Relaxed structures from a DFT study of gaseous SiCl2(OMe2); name: dichloro(dimethyl ether)silicon

They can include metastable forms and fragments. An ion may have rearranged or come apart. Learned potentials proposed many of the starting structures.

The neutral form of SiCl2(OMe2) (2 C, 2 Cl, 6 H, 1 O and 1 Si atoms, singlet), relaxed in ωB97X-D3(BJ):
12
pbc="F F F"
Si 0.122 1.94 -0.688
Cl 1.929 2.356 0.334
Cl -1.252 2.127 0.934
C -0.734 -0.771 -1.067
O 0.297 -0.042 -0.379
C 0.587 -0.601 0.917
H -1.66 -0.735 -0.487
H -0.877 -0.286 -2.031
H -0.402 -1.801 -1.203
H -0.316 -0.588 1.53
H 1.356 0.021 1.366
H 0.949 -1.62 0.774

The cation of SiCl2(OMe2) (2 C, 2 Cl, 6 H, 1 O and 1 Si atoms, charge +1, doublet), relaxed in ωB97X-D3(BJ):
12
pbc="F F F"
Si 0.167 1.791 -0.448
Cl 1.996 2.368 0.116
Cl -1.304 2.374 0.786
C -0.763 -0.763 -1.087
O 0.202 0.015 -0.289
C 0.584 -0.639 0.978
H -1.676 -0.883 -0.504
H -0.944 -0.201 -2.001
H -0.291 -1.718 -1.309
H -0.307 -0.725 1.598
H 1.338 -0.01 1.443
H 0.998 -1.61 0.716

The anion of SiCl2(OMe2) (2 C, 2 Cl, 6 H, 1 O and 1 Si atoms, charge -1, doublet), relaxed in ωB97X-D3(BJ):
12
pbc="F F F"
Si 2.081 2.278 -0.156
Cl 0.687 2.065 -1.859
Cl 3.336 0.515 -0.594
C -1.644 0.093 0.456
O -1.126 -1.217 0.551
C 0.235 -1.252 0.153
H -1.61 0.463 -0.576
H -2.68 0.062 0.804
H -1.067 0.794 1.074
H 0.36 -0.906 -0.88
H 0.573 -2.287 0.239
H 0.854 -0.609 0.789

The neutral form of SiCl(OMe2) (2 C, 1 Cl, 6 H, 1 O and 1 Si atoms, doublet), relaxed in ωB97X-D3(BJ):
11
pbc="F F F"
Si -1.408 -0.429 1.718
Cl -0.876 1.634 1.971
C -0.695 0.173 -1.072
O -0.253 -0.574 0.074
C 1.164 -0.472 0.29
H -1.77 0.018 -1.147
H -0.188 -0.213 -1.958
H -0.479 1.233 -0.928
H 1.436 0.569 0.474
H 1.681 -0.862 -0.589
H 1.388 -1.077 1.167

The cation of SiCl(OMe2) (2 C, 1 Cl, 6 H, 1 O and 1 Si atoms, charge +1, singlet), relaxed in ωB97X-D3(BJ):
11
pbc="F F F"
Si -0.696 -0.021 2.04
Cl -2.5 0.803 1.678
C -0.63 0.413 -0.947
O -0.048 -0.031 0.332
C 1.309 -0.581 0.168
H -1.618 0.806 -0.735
H -0.681 -0.456 -1.6
H 0.024 1.184 -1.351
H 1.941 0.205 -0.241
H 1.243 -1.439 -0.498
H 1.657 -0.883 1.155

The anion of SiCl(OMe2) (2 C, 1 Cl, 6 H, 1 O and 1 Si atoms, charge -1, triplet), relaxed in ωB97X-D3(BJ):
11
pbc="F F F"
Si -0.674 1.386 2.967
Cl -1.221 2.403 1.057
C -0.803 -0.999 -0.449
O 0.55 -1.087 -0.854
C 1.263 0.081 -0.489
H -0.885 -0.827 0.631
H -1.316 -0.171 -0.956
H -1.282 -1.945 -0.715
H 2.304 -0.071 -0.785
H 1.203 0.264 0.591
H 0.86 0.967 -0.998
